Relaxed surfaces of Zr3O (P321)

Miller indices refer to the conventional cell with roughly a = 5.6 Å, c = 29.0 Å. A slab's termination, or an adsorbate's site, needn't be the most stable one. Unless it was free, the lattice is the bulk crystal's, which may come from another functional.

A (11-24) slab (44 O and 132 Zr atoms), relaxed in r2SCAN with the first 70 atoms held:
176
Lattice="9.7382 0 0 0 31.0777 0 0 0 25.2704" pbc="T T F"
Zr 3.251 24.925 10.847
Zr 9.734 24.925 10.847
O 4.869 6.803 10.853
Zr 6.492 24.923 10.854
O 0 15.12 11.065
Zr 1.665 2.488 11.167
Zr 4.865 2.464 11.228
Zr 8.077 2.49 11.16
Zr 3.244 5.27 11.214
Zr 0.04 5.245 11.276
Zr 6.454 5.244 11.279
O 3.246 0.912 11.581
Zr 1.661 19.113 11.581
Zr 4.873 19.087 11.649
Zr 8.073 19.111 11.588
Zr 0.024 21.907 11.678
Zr 3.225 21.909 11.673
Zr 6.489 21.894 11.711
O 8.115 9.236 11.797
Zr 0.004 27.738 11.939
Zr 3.246 27.736 11.946
Zr 6.488 27.738 11.939
O 3.246 17.553 12.009
Zr 1.644 30.425 11.963
Zr 4.846 30.423 11.968
Zr 8.118 30.41 12.001
Zr 0.041 13.235 12.319
Zr 6.452 13.236 12.318
O 1.623 25.993 12.269
O 4.869 25.992 12.269
O 8.115 25.991 12.269
Zr 3.245 13.21 12.384
Zr 1.625 16.009 12.366
Zr 4.829 15.984 12.428
Zr 8.154 15.983 12.431
O 6.492 3.353 12.529
O 1.623 11.67 12.741
Zr 8.155 7.349 13.049
O 6.492 19.994 12.957
Zr 1.624 7.323 13.115
Zr 4.828 7.348 13.05
Zr 0 10.131 13.099
Zr 3.206 10.106 13.164
Zr 6.532 10.106 13.164
O 0 5.786 13.473
Zr 1.623 23.905 13.475
Zr 4.865 23.908 13.468
Zr 8.12 23.908 13.468
O 4.869 14.103 13.686
Zr 9.734 1.447 13.849
Zr 3.208 1.473 13.781
Zr 6.534 1.471 13.788
Zr 8.114 4.252 13.834
Zr 1.584 4.227 13.899
Zr 4.909 4.228 13.897
Zr 3.204 18.093 14.208
Zr 6.53 18.096 14.202
O 8.115 30.972 14.202
Zr 0.004 18.07 14.269
Zr 1.62 20.877 14.332
Zr 4.893 20.89 14.299
Zr 8.095 20.892 14.294
O 3.246 8.219 14.417
O 8.115 16.535 14.63
Zr 1.619 26.721 14.56
Zr 4.874 26.721 14.56
Zr 8.115 26.718 14.567
Zr 3.249 29.393 14.622
Zr 6.513 29.408 14.583
Zr 9.715 29.406 14.588
O 1.603 13.366 7.614
Zr 4.854 9.424 7.856
Zr 8.073 9.377 7.939
Zr 1.614 9.369 7.967
Zr 0.006 12.037 7.997
Zr 6.456 12.029 7.952
Zr 3.144 12.076 7.974
O 6.477 22.026 7.997
O 0.011 7.819 8.059
Zr 1.627 25.918 8.402
Zr 4.868 25.997 8.396
Zr 8.118 26 8.403
Zr 3.257 3.582 8.614
Zr 9.736 3.499 8.693
Zr 6.489 3.554 8.711
Zr 1.544 6.267 8.69
Zr 4.845 6.264 8.66
Zr 8.17 6.265 8.693
O 4.813 16.15 8.746
O 8.114 1.969 8.79
Zr 8.113 23.058 8.835
Zr 4.902 23.054 8.881
Zr 6.683 20.249 8.984
Zr 0.051 20.126 9.146
Zr 1.648 22.914 9.054
O 3.223 10.228 9.195
O 8.178 18.58 9.215
Zr 3.295 20.149 9.156
Zr 3.24 0.428 9.391
Zr 6.552 0.447 9.419
Zr 9.7 0.437 9.429
Zr 1.627 28.661 9.389
Zr 4.862 28.702 9.413
Zr 8.114 28.718 9.398
Zr 1.488 14.256 9.547
Zr 4.933 14.262 9.621
Zr 6.477 17.09 9.562
Zr 8.082 14.207 9.845
Zr 3.294 17.04 9.803
O 0.016 26.958 9.807
O 3.24 26.954 9.809
O 6.485 26.95 9.801
O 1.616 4.386 9.911
Zr 9.653 17.03 9.878
O 6.481 12.647 10.105
O 1.633 21.049 10.337
Zr 3.273 8.345 10.411
Zr 9.687 8.387 10.404
Zr 6.477 8.375 10.469
Zr 4.865 11.124 10.481
Zr 1.69 11.135 10.578
Zr 8.056 11.118 10.565
Zr 1.554 12.232 14.925
Zr 4.927 12.195 14.895
O 3.25 25.007 14.903
O 6.483 24.996 14.898
O 9.737 25.001 14.906
Zr 8.131 12.159 14.999
Zr 6.495 14.957 15.017
O 1.623 2.308 15.138
Zr 3.276 14.908 15.064
Zr 9.687 14.973 15.065
O 6.492 10.665 15.369
Zr 3.317 6.332 15.627
O 1.631 18.951 15.558
Zr 9.671 6.295 15.696
Zr 4.874 9.129 15.669
Zr 1.571 9.16 15.659
Zr 6.478 6.25 15.868
Zr 8.03 9.06 15.947
Zr 0.004 22.942 16.146
Zr 3.243 22.947 16.149
Zr 6.488 22.922 16.14
Zr 9.654 3.16 16.31
O 4.79 4.773 16.269
O 9.737 13.077 16.292
Zr 1.712 0.444 16.36
Zr 8.033 0.453 16.413
Zr 3.182 3.225 16.359
Zr 4.843 0.39 16.538
Zr 6.282 3.09 16.521
O 8.12 7.139 16.75
Zr 1.707 17.048 16.776
Zr 4.812 17.015 16.756
Zr 8.095 17.064 16.814
Zr 6.505 19.726 16.783
Zr 3.248 19.771 16.828
Zr 9.731 19.757 16.802
O 3.175 29.968 16.978
O 8.106 24.135 17.107
O 1.638 24.164 17.089
O 4.846 24.15 17.098
Zr 6.472 25.662 17.075
Zr 9.73 25.681 17.082
Zr 3.233 25.751 17.075
Zr 8.065 28.331 17.13
Zr 1.552 28.4 17.126
Zr 4.777 28.363 17.154
Zr 3.233 11.387 17.399
O 3.196 15.487 17.419
O 6.481 1.273 17.506
Zr 9.735 11.249 17.542
Zr 6.503 11.296 17.508
Zr 4.83 13.922 17.541
Zr 1.572 13.967 17.548
Zr 8.1 13.896 17.599

A (11-23) slab (44 O and 132 Zr atoms), relaxed in r2SCAN with the first 69 atoms held:
176
Lattice="9.7382 0 0 4.8691 30.1745 0 0 0 25.5223" pbc="T T F"
Zr 6.492 25.844 10.834
Zr 9.734 25.846 10.826
Zr 12.989 25.846 10.826
O 8.115 2.773 10.944
O 6.492 13.591 11.165
Zr 3.249 1.235 11.499
Zr 6.513 1.247 11.46
Zr 9.715 1.245 11.465
O 1.623 5.287 11.676
Zr 4.869 12.088 11.656
Zr 8.075 12.069 11.722
Zr 11.401 12.069 11.722
Zr 6.488 28.743 11.67
Zr 9.743 28.743 11.669
Zr 12.984 28.741 11.677
Zr 3.286 9.312 11.847
Zr 9.697 9.312 11.848
Zr 6.493 9.293 11.915
O 9.738 16.096 11.895
Zr 9.762 22.911 11.916
Zr 12.964 22.913 11.911
Zr 6.489 22.901 11.95
Zr 4.873 20.099 12.132
Zr 8.073 20.117 12.069
Zr 11.399 20.119 12.062
O 8.115 27.031 12.15
O 4.869 27.032 12.15
O 11.361 27.033 12.15
O 4.869 7.793 12.405
O 3.246 18.602 12.624
Zr 3.244 6.296 12.898
Zr 6.454 6.277 12.965
Zr 9.778 6.277 12.962
Zr 1.665 3.521 13.094
Zr 8.077 3.523 13.087
O 8.115 10.298 13.135
Zr 11.363 17.095 13.114
Zr 4.865 3.502 13.156
Zr 4.829 17.076 13.178
Zr 8.154 17.075 13.181
Zr 6.452 14.328 13.307
Zr 9.779 14.328 13.308
Zr 3.245 14.308 13.375
O 6.492 21.116 13.356
Zr 4.865 25.06 13.525
Zr 8.12 25.06 13.525
Zr 11.361 25.058 13.533
O 3.246 1.987 13.643
O 11.361 12.805 13.864
Zr 8.118 0.45 14.198
Zr 1.644 0.461 14.159
Zr 4.846 0.46 14.164
O 6.492 4.501 14.375
Zr 3.206 11.283 14.422
Zr 6.532 11.283 14.422
Zr 9.738 11.303 14.355
Zr 4.874 27.957 14.369
Zr 8.115 27.955 14.376
Zr 11.357 27.957 14.369
Zr 4.828 8.526 14.547
Zr 8.155 8.527 14.546
Zr 1.624 8.507 14.614
O 4.869 15.311 14.594
Zr 4.893 22.126 14.615
Zr 8.095 22.127 14.61
Zr 11.358 22.116 14.649
Zr 3.204 19.331 14.768
Zr 6.53 19.334 14.761
Zr 9.742 19.313 14.831
Zr 6.488 7.805 7.591
Zr 9.743 7.777 7.618
Zr 3.26 7.691 7.74
Zr 4.923 5.079 7.827
Zr 1.666 5.164 7.819
Zr 8.148 5.182 7.769
Zr 4.869 18.627 7.814
Zr 8.177 18.629 7.839
O 8.126 11.978 8.026
Zr 3.371 15.884 8.04
Zr 9.881 15.991 7.994
Zr 11.377 18.526 7.99
O 3.278 3.597 8.073
Zr 6.613 16.014 8.062
O 11.485 14.391 8.264
O 6.487 22.774 8.276
Zr 11.364 26.618 8.298
Zr 4.865 26.74 8.285
Zr 8.119 26.733 8.287
Zr 4.84 2.115 8.841
Zr 8.095 2.104 8.795
Zr 1.688 2.155 8.837
Zr 9.775 12.953 8.804
O 6.497 6.083 8.995
Zr 8.211 10.129 8.978
Zr 6.558 12.911 8.98
Zr 8.122 23.847 8.977
Zr 4.891 23.861 8.994
Zr 11.367 29.434 9.046
Zr 3.194 12.883 9.055
Zr 4.866 29.5 9.081
Zr 8.116 29.509 9.061
O 4.904 16.909 9.215
Zr 6.572 20.946 9.206
Zr 11.377 23.71 9.2
Zr 4.942 10.044 9.275
Zr 11.361 10.075 9.263
Zr 13.065 20.834 9.495
Zr 9.743 20.871 9.507
O 6.49 27.78 9.608
O 9.742 27.78 9.608
O 12.987 27.776 9.615
O 9.74 8.574 9.699
O 8.115 19.399 9.92
Zr 8.103 7.115 10.198
Zr 4.938 7.043 10.278
Zr 1.56 7.083 10.305
Zr 6.544 4.295 10.387
Zr 9.733 4.298 10.423
Zr 3.209 4.376 10.363
O 3.247 11.107 10.383
Zr 6.49 17.955 10.422
Zr 3.321 17.855 10.494
Zr 9.671 17.874 10.515
Zr 4.946 15.125 10.613
Zr 8.15 15.064 10.609
Zr 11.352 15.159 10.573
O 11.376 21.932 10.583
O 6.482 26.261 14.857
O 9.738 26.269 14.863
O 12.987 26.276 14.859
O 9.743 7.033 15.12
O 8.124 17.843 15.333
Zr 8.135 5.518 15.514
Zr 6.576 2.705 15.719
Zr 1.56 5.479 15.745
Zr 6.52 16.317 15.734
Zr 3.21 2.694 15.787
Zr 4.984 5.488 15.813
O 3.24 9.525 15.818
Zr 4.949 13.51 15.945
Zr 9.738 2.689 15.952
Zr 11.319 13.479 16.028
Zr 3.352 16.279 16.017
Zr 9.668 16.268 15.965
O 11.369 20.333 16.025
Zr 8.127 13.466 16.236
Zr 6.485 24.312 16.272
Zr 9.741 24.324 16.285
Zr 12.979 24.342 16.286
O 8.061 1.23 16.5
O 1.668 3.652 16.744
O 6.416 12.026 16.746
Zr 8.078 29.782 16.791
Zr 14.532 29.832 16.807
Zr 11.305 29.858 16.777
Zr 11.278 10.425 17.013
Zr 4.811 10.516 16.968
Zr 8.049 10.45 17.017
O 9.785 14.46 16.993
Zr 6.475 27.122 16.965
Zr 9.733 27.14 16.97
Zr 12.975 27.216 16.955
O 4.845 25.622 17.125
O 8.107 25.603 17.133
O 11.376 25.638 17.114
Zr 3.332 7.788 17.194
Zr 6.469 7.813 17.181
Zr 9.744 7.814 17.213
Zr 6.511 21.212 17.204
Zr 9.72 21.232 17.223
Zr 12.971 21.259 17.217
Zr 4.859 18.56 17.403
Zr 8.111 18.616 17.422
Zr 11.458 18.577 17.397
O 4.869 6.537 17.677
O 3.243 17.32 17.893

A (11-22) slab (44 O and 132 Zr atoms), relaxed in r2SCAN with the first 71 atoms held:
176
Lattice="9.7382 0 0 0 29.5125 0 0 0 27.5557" pbc="T T F"
O 3.246 11.868 11.528
Zr 1.584 7.848 11.727
Zr 4.909 7.848 11.724
Zr 8.114 7.861 11.658
O 1.623 27.907 11.777
O 4.869 27.906 11.776
O 8.115 27.905 11.776
Zr 0.024 23.781 11.92
Zr 3.225 23.782 11.915
O 6.492 14.431 12.025
Zr 6.489 23.774 11.955
Zr 3.208 5.117 12.099
Zr 6.534 5.115 12.107
Zr 9.734 5.103 12.171
Zr 1.661 21.014 12.321
Zr 8.073 21.013 12.328
Zr 4.873 21 12.392
O 0 16.993 12.522
Zr 1.663 12.967 12.719
Zr 4.869 12.98 12.651
Zr 8.075 12.967 12.719
O 8.115 3.638 12.794
O 3.246 19.555 13.019
Zr 3.286 10.233 13.095
Zr 9.697 10.233 13.096
Zr 6.493 10.22 13.165
O 1.623 6.209 13.293
Zr 1.623 26.067 13.334
Zr 4.865 26.068 13.326
Zr 8.12 26.068 13.326
Zr 6.513 2.166 13.447
Zr 3.249 2.158 13.488
Zr 9.715 2.165 13.452
O 6.492 22.126 13.518
Zr 1.625 18.098 13.645
Zr 4.829 18.086 13.711
Zr 8.154 18.085 13.713
O 4.869 8.771 13.79
Zr 1.619 29.03 13.901
Zr 4.874 29.03 13.901
Zr 8.115 29.029 13.909
Zr 0.041 15.361 14.092
Zr 6.452 15.361 14.09
Zr 3.245 15.348 14.16
O 8.115 11.332 14.287
Zr 3.244 7.325 14.418
Zr 0.04 7.313 14.484
Zr 6.454 7.312 14.486
O 0 27.37 14.536
O 3.246 27.369 14.536
O 6.492 27.371 14.536
Zr 1.62 23.239 14.715
Zr 4.893 23.246 14.68
Zr 8.095 23.247 14.675
O 1.623 13.896 14.785
Zr 1.665 4.58 14.866
Zr 4.865 4.567 14.931
Zr 8.077 4.581 14.859
Zr 3.204 20.477 15.088
Zr 6.53 20.479 15.081
Zr 0.004 20.465 15.152
O 4.869 16.457 15.282
Zr 0 12.444 15.41
Zr 3.206 12.431 15.479
Zr 6.532 12.431 15.479
O 3.246 3.103 15.554
O 8.115 19.019 15.779
Zr 1.624 9.684 15.924
Zr 4.828 9.697 15.856
Zr 8.155 9.698 15.855
O 6.492 5.673 16.053
O 3.224 20.318 7.646
Zr 4.781 19.132 8.238
Zr 8.111 19.14 8.225
Zr 1.648 19.101 8.306
O 4.864 9.542 8.431
Zr 3.307 16.44 8.722
Zr 0.059 16.502 8.656
Zr 6.582 16.533 8.668
Zr 3.261 8.317 9.029
Zr 6.404 8.337 9.024
Zr 9.703 8.298 9
O 8.068 12.488 9.072
O 1.703 14.946 9.072
Zr 1.64 24.307 9.223
Zr 8.06 24.226 9.284
Zr 4.879 24.312 9.276
Zr 8.133 5.718 9.381
Zr 3.142 21.584 9.366
Zr 4.884 5.646 9.507
Zr 1.605 5.693 9.483
Zr 9.734 13.548 9.717
Zr 6.422 21.525 9.684
Zr 9.72 21.558 9.703
O 4.89 17.528 9.773
O 3.255 4.176 9.877
Zr 6.529 13.554 9.927
Zr 3.175 13.541 10.018
Zr 4.752 10.757 10.187
O 8.112 20.087 10.226
Zr 8.18 10.772 10.251
Zr 1.597 10.76 10.485
O 6.487 6.732 10.553
Zr 0.005 26.568 10.623
Zr 3.233 26.578 10.624
Zr 6.486 26.593 10.635
Zr 8.103 2.771 10.721
O 1.628 22.678 10.744
Zr 1.692 2.788 10.763
Zr 4.832 2.772 10.771
Zr 6.503 18.64 10.903
O 9.736 9.274 11.015
Zr 9.67 18.626 10.975
Zr 3.328 18.657 10.972
Zr 3.24 0.064 11.201
Zr 6.501 0.059 11.225
Zr 9.729 0.057 11.224
Zr 8.137 15.843 11.346
Zr 1.593 15.916 11.285
Zr 4.921 15.895 11.331
Zr 3.241 25.544 16.007
Zr 6.489 25.515 16.033
Zr 9.737 25.542 16.01
Zr 4.821 1.661 16.246
Zr 1.585 1.727 16.279
Zr 8.052 1.697 16.266
Zr 3.148 17.601 16.33
Zr 6.492 17.585 16.349
O 1.636 21.571 16.279
O 9.733 8.262 16.553
Zr 0.007 28.544 16.561
Zr 3.227 28.533 16.57
Zr 6.483 28.526 16.56
Zr 9.657 17.54 16.662
Zr 4.93 14.813 16.81
Zr 1.564 14.76 16.898
O 3.241 10.789 17.028
Zr 4.807 6.826 17.119
Zr 8.107 6.809 17.12
Zr 8.097 14.744 17.057
O 4.858 26.863 17.232
O 8.101 26.869 17.238
Zr 9.701 22.703 17.349
O 1.605 26.852 17.254
Zr 1.534 6.808 17.415
Zr 3.234 22.73 17.361
Zr 3.18 4.041 17.649
Zr 6.555 4.059 17.588
O 6.388 13.383 17.733
Zr 6.458 22.63 17.711
Zr 9.689 4.045 17.803
O 9.736 15.785 17.764
Zr 4.892 19.902 17.789
Zr 1.584 19.996 17.824
Zr 8.028 19.981 17.787
Zr 1.547 11.807 18.12
Zr 4.783 11.916 18.097
Zr 8.003 11.829 18.151
O 8.028 2.651 18.501
O 1.619 5.041 18.52
Zr 6.475 9.317 18.451
Zr 3.247 9.215 18.583
Zr 9.711 9.243 18.555
Zr 1.608 25.081 18.742
Zr 4.857 25.15 18.741
Zr 8.094 25.157 18.745
O 6.438 20.8 18.815
Zr 3.175 1.04 18.878
Zr 6.42 1.125 18.882
Zr 9.634 1.09 18.884
Zr 8.085 28.004 19.241
Zr 1.596 27.893 19.279
Zr 4.862 27.951 19.254
O 3.217 26.403 19.576
O 9.717 26.419 19.569
O 6.492 26.454 19.583

A (11-22) slab (44 O and 132 Zr atoms), relaxed in r2SCAN with the first 89 atoms held:
176
Lattice="9.7382 0 0 0 29.5125 0 0 0 29.0474" pbc="T T F"
Zr 4.828 10.768 11.828
Zr 8.155 10.769 11.827
O 8.115 20.09 11.751
Zr 1.624 10.755 11.897
O 6.492 6.745 12.025
Zr 3.251 26.604 12.058
Zr 6.492 26.602 12.066
Zr 9.734 26.604 12.058
Zr 1.644 2.701 12.179
Zr 4.846 2.7 12.184
Zr 8.118 2.694 12.22
O 1.623 22.661 12.25
Zr 3.285 18.621 12.445
Zr 6.494 18.634 12.377
Zr 9.698 18.621 12.443
O 0 9.306 12.522
Zr 0.004 0.053 12.633
Zr 3.246 0.052 12.641
Zr 6.488 0.053 12.633
Zr 1.583 15.897 12.822
Zr 4.91 15.896 12.824
Zr 8.114 15.883 12.892
O 3.246 11.868 13.019
Zr 1.584 7.848 13.218
Zr 4.909 7.848 13.216
Zr 8.114 7.861 13.15
O 1.623 27.907 13.268
O 4.869 27.906 13.268
O 8.115 27.905 13.268
Zr 0.024 23.781 13.412
Zr 3.225 23.782 13.407
Zr 6.489 23.774 13.447
O 6.492 14.431 13.517
Zr 3.208 5.117 13.591
Zr 6.534 5.115 13.598
Zr 9.734 5.103 13.662
Zr 1.661 21.014 13.813
Zr 8.073 21.013 13.82
Zr 4.873 21 13.884
O 0 16.993 14.014
Zr 4.869 12.98 14.142
Zr 1.663 12.967 14.211
Zr 8.075 12.967 14.211
O 8.115 3.638 14.286
O 3.246 19.555 14.511
Zr 3.286 10.233 14.587
Zr 9.697 10.233 14.588
Zr 6.493 10.22 14.656
O 1.623 6.209 14.785
Zr 1.623 26.067 14.825
Zr 4.865 26.068 14.818
Zr 8.12 26.068 14.818
Zr 6.513 2.166 14.939
Zr 9.715 2.165 14.944
Zr 3.249 2.158 14.979
O 6.492 22.126 15.01
Zr 1.625 18.098 15.137
Zr 4.829 18.086 15.202
Zr 8.154 18.085 15.205
O 4.869 8.771 15.282
Zr 1.619 29.03 15.393
Zr 4.874 29.03 15.393
Zr 8.115 29.029 15.4
Zr 0.041 15.361 15.583
Zr 6.452 15.361 15.582
Zr 3.245 15.348 15.652
O 8.115 11.332 15.779
Zr 3.244 7.325 15.91
Zr 0.04 7.313 15.975
Zr 6.454 7.312 15.978
O 0 27.37 16.028
O 3.246 27.369 16.028
O 6.492 27.371 16.028
Zr 1.62 23.239 16.207
Zr 4.893 23.246 16.172
Zr 8.095 23.247 16.166
O 1.623 13.896 16.277
Zr 1.665 4.58 16.358
Zr 4.865 4.567 16.422
Zr 8.077 4.581 16.351
Zr 0.004 20.465 16.644
Zr 3.204 20.477 16.579
Zr 6.53 20.479 16.572
O 4.869 16.457 16.774
Zr 0 12.444 16.902
O 3.246 3.103 17.046
Zr 3.206 12.431 16.97
Zr 6.532 12.431 16.97
O 8.115 19.019 17.271
O 3.256 13.101 7.662
O 6.556 15.236 8.16
Zr 4.904 14.016 8.592
Zr 1.716 13.98 8.729
O 9.693 18.259 8.714
Zr 8.068 13.997 8.752
Zr 3.439 11.45 8.983
O 3.249 20.376 9.112
Zr 6.553 11.334 9.248
Zr 0.145 11.385 9.29
O 1.63 7.336 9.514
O 4.933 9.829 9.596
Zr 1.621 19.186 9.585
Zr 4.789 19.168 9.724
Zr 8.186 19.184 9.73
Zr 6.433 16.426 9.925
Zr 0.094 16.513 9.938
Zr 3.251 8.423 10.245
Zr 3.254 16.407 10.204
O 8.132 12.42 10.298
Zr 0.082 8.375 10.448
Zr 6.401 8.389 10.498
O 1.617 14.972 10.727
Zr 1.641 24.32 10.726
Zr 1.777 5.731 10.801
Zr 4.871 24.319 10.767
Zr 8.075 24.259 10.776
Zr 3.14 21.595 10.873
Zr 4.884 5.647 10.997
Zr 8.162 5.696 10.996
O 4.901 17.532 11.234
Zr 6.408 21.524 11.19
Zr 9.722 21.552 11.194
O 3.257 4.13 11.35
Zr 3.199 13.465 11.438
Zr 9.734 13.56 11.412
Zr 6.535 13.526 11.471
Zr 1.581 9.655 17.332
Zr 8.185 9.664 17.306
Zr 4.871 9.663 17.361
O 6.5 5.665 17.537
Zr -0.001 25.544 17.502
Zr 3.244 25.543 17.502
Zr 6.491 25.514 17.525
Zr 1.638 1.678 17.736
Zr 8.106 1.68 17.735
Zr 4.859 1.685 17.756
O 1.623 21.565 17.771
Zr 0.007 17.544 17.925
Zr 3.216 17.534 17.909
Zr 6.491 17.572 17.858
Zr 6.487 28.527 18.048
Zr 0.008 28.541 18.063
Zr 3.242 28.536 18.068
O 9.709 8.256 18.216
Zr 8.114 14.835 18.238
Zr 1.617 14.82 18.308
Zr 4.878 14.812 18.292
Zr 1.625 6.748 18.583
Zr 8.098 6.764 18.59
Zr 4.857 6.714 18.652
O 4.872 26.864 18.723
O 8.111 26.871 18.73
Zr 9.716 22.703 18.849
O 1.616 26.864 18.75
Zr 3.243 22.716 18.851
Zr 9.689 4.072 19.042
Zr 3.244 4.082 19.09
Zr 6.6 4.051 19.08
Zr 6.479 22.623 19.215
Zr 4.879 19.926 19.265
Zr 8.019 19.934 19.288
Zr 1.619 19.992 19.321
O 8.106 2.652 19.962
Zr 1.62 25.102 20.237
Zr 4.873 25.148 20.231
Zr 8.103 25.158 20.235
O 6.462 20.782 20.307
Zr 0 1.138 20.361
Zr 3.236 1.068 20.384
Zr 6.512 1.111 20.379
Zr 4.88 27.955 20.747
Zr 8.105 28.013 20.735
Zr 1.614 27.924 20.769
O 3.234 26.412 21.071
O 9.731 26.432 21.058
O 6.506 26.463 21.075

A (11-20) slab (44 O and 132 Zr atoms), relaxed in r2SCAN with the first 62 atoms held:
176
Lattice="9.7382 0 0 0 28.972 0 0 0 25.3541" pbc="T T F"
Zr 0.004 1.509 11.292
Zr 3.246 1.509 11.3
Zr 6.488 1.509 11.292
Zr 3.208 6.662 11.268
Zr 6.534 6.662 11.275
Zr 9.734 6.662 11.341
Zr 3.286 11.874 11.27
Zr 6.493 11.874 11.342
Zr 9.697 11.874 11.272
Zr 0.041 17.098 11.272
Zr 3.245 17.098 11.342
Zr 6.452 17.098 11.27
Zr 0.004 22.31 11.341
Zr 3.204 22.31 11.275
Zr 6.53 22.31 11.268
Zr 3.251 27.463 11.292
Zr 6.492 27.463 11.3
Zr 9.734 27.463 11.292
O 1.623 0.001 12.232
O 4.869 0 12.232
O 8.115 -0.001 12.232
O 8.115 5.343 12.232
O 1.623 7.961 12.232
O 4.869 10.571 12.232
O 8.115 13.181 12.232
O 1.623 15.792 12.232
O 4.869 18.401 12.232
O 8.115 21.011 12.232
O 1.623 23.629 12.232
Zr 3.244 9.272 13.123
Zr 0 14.486 13.122
Zr 6.494 19.7 13.123
Zr 3.249 4.022 13.194
Zr 6.513 4.022 13.153
Zr 9.715 4.022 13.159
Zr 0.04 9.272 13.19
Zr 6.454 9.272 13.193
Zr 3.206 14.486 13.192
Zr 6.532 14.486 13.192
Zr 3.285 19.7 13.193
Zr 9.698 19.7 13.19
Zr 0.024 24.95 13.159
Zr 3.225 24.95 13.153
Zr 6.489 24.95 13.194
Zr 1.619 1.509 14.103
Zr 4.874 1.509 14.103
Zr 8.115 1.509 14.111
Zr 1.665 6.662 14.086
Zr 8.077 6.662 14.079
Zr 4.828 11.874 14.083
Zr 8.155 11.874 14.082
Zr 1.583 17.098 14.082
Zr 4.91 17.098 14.083
Zr 1.661 22.31 14.079
Zr 8.073 22.31 14.086
Zr 1.623 27.463 14.111
Zr 4.865 27.463 14.103
Zr 8.12 27.463 14.103
Zr 4.865 6.662 14.152
Zr 1.624 11.874 14.153
Zr 8.114 17.098 14.153
Zr 4.873 22.31 14.152
Zr 3.24 4.045 7.605
Zr 0.01 9.269 7.582
Zr 6.475 9.295 7.596
Zr 3.243 14.5 7.593
Zr 6.496 14.472 7.593
Zr 3.263 19.677 7.596
Zr 9.729 19.703 7.582
Zr 6.499 24.927 7.605
Zr 6.54 4.043 7.692
Zr 9.727 4.026 7.661
Zr 3.248 9.252 7.712
Zr 0 14.486 7.706
Zr 6.49 19.72 7.712
Zr 0.011 24.946 7.661
Zr 3.199 24.929 7.692
Zr 4.873 1.54 8.546
Zr 1.64 1.55 8.549
Zr 1.623 6.667 8.518
Zr 8.131 6.698 8.49
Zr 1.623 11.878 8.543
Zr 4.864 11.885 8.498
Zr 8.114 11.868 8.504
Zr 1.624 17.104 8.504
Zr 4.875 17.087 8.498
Zr 8.115 17.094 8.543
Zr 1.607 22.274 8.49
Zr 8.115 22.305 8.518
Zr 4.865 27.432 8.546
Zr 8.098 27.422 8.549
Zr 8.122 1.501 8.554
Zr 4.878 6.648 8.561
Zr 4.86 22.324 8.561
Zr 1.617 27.471 8.554
O 3.256 5.338 9.393
O 6.486 7.982 9.385
O 0.01 10.557 9.379
O 3.235 13.2 9.385
O 6.503 15.772 9.385
O 9.729 18.415 9.379
O 3.252 20.99 9.385
O 6.483 23.634 9.393
O 0 0 9.549
O 3.24 0.006 9.543
O 6.498 28.966 9.543
Zr 8.115 9.273 10.292
Zr 4.869 14.486 10.295
Zr 1.624 19.699 10.292
Zr 1.663 4.046 10.377
Zr 4.833 4.037 10.374
Zr 8.138 4.044 10.377
Zr 1.563 9.269 10.379
Zr 4.923 9.268 10.379
Zr 1.677 14.487 10.379
Zr 8.061 14.485 10.379
Zr 4.816 19.704 10.379
Zr 8.175 19.703 10.379
Zr 1.601 24.928 10.377
Zr 4.905 24.935 10.374
Zr 8.076 24.926 10.377
O 0 0 15.039
O 3.244 5.341 15.04
O 3.231 13.183 15.047
O 6.507 15.789 15.047
O 6.494 23.631 15.04
O 3.24 0.006 15.068
O 6.457 7.965 15.052
O 0.019 10.564 15.055
O 9.719 18.408 15.055
O 3.281 21.007 15.052
O 6.499 28.966 15.068
Zr 1.616 4.035 15.899
Zr 4.917 4.04 15.876
Zr 8.12 9.262 15.859
Zr 4.869 14.486 15.859
Zr 1.619 19.71 15.859
Zr 4.821 24.932 15.876
Zr 8.122 24.937 15.899
Zr 1.57 9.244 16.132
Zr 4.955 9.324 16.141
Zr 1.705 14.519 16.128
Zr 8.033 14.453 16.128
Zr 4.784 19.648 16.141
Zr 8.168 19.728 16.132
Zr 8.129 4.06 16.271
Zr 1.609 24.912 16.271
Zr 9.736 1.422 16.839
Zr 3.318 11.871 16.844
Zr 9.677 11.888 16.84
Zr 0.062 17.084 16.84
Zr 6.42 17.101 16.844
Zr 0.003 27.55 16.839
Zr 6.512 1.399 16.86
Zr 3.247 1.469 16.862
Zr 3.175 6.597 16.851
Zr 6.562 6.669 16.862
Zr 3.176 22.303 16.862
Zr 6.563 22.375 16.851
Zr 6.491 27.503 16.862
Zr 3.226 27.573 16.86
Zr 9.733 6.704 16.979
Zr 6.496 11.888 17.018
Zr 3.242 17.084 17.018
Zr 0.005 22.268 16.979
O 1.639 0.031 17.442
O 4.869 0 17.433
O 8.099 28.941 17.442
O 1.684 7.751 17.639
O 8.054 21.221 17.639
O 8.117 5.637 17.709
O 4.849 10.798 17.683
O 8.152 12.97 17.669
O 1.587 16.002 17.669
O 4.889 18.174 17.683
O 1.621 23.335 17.709
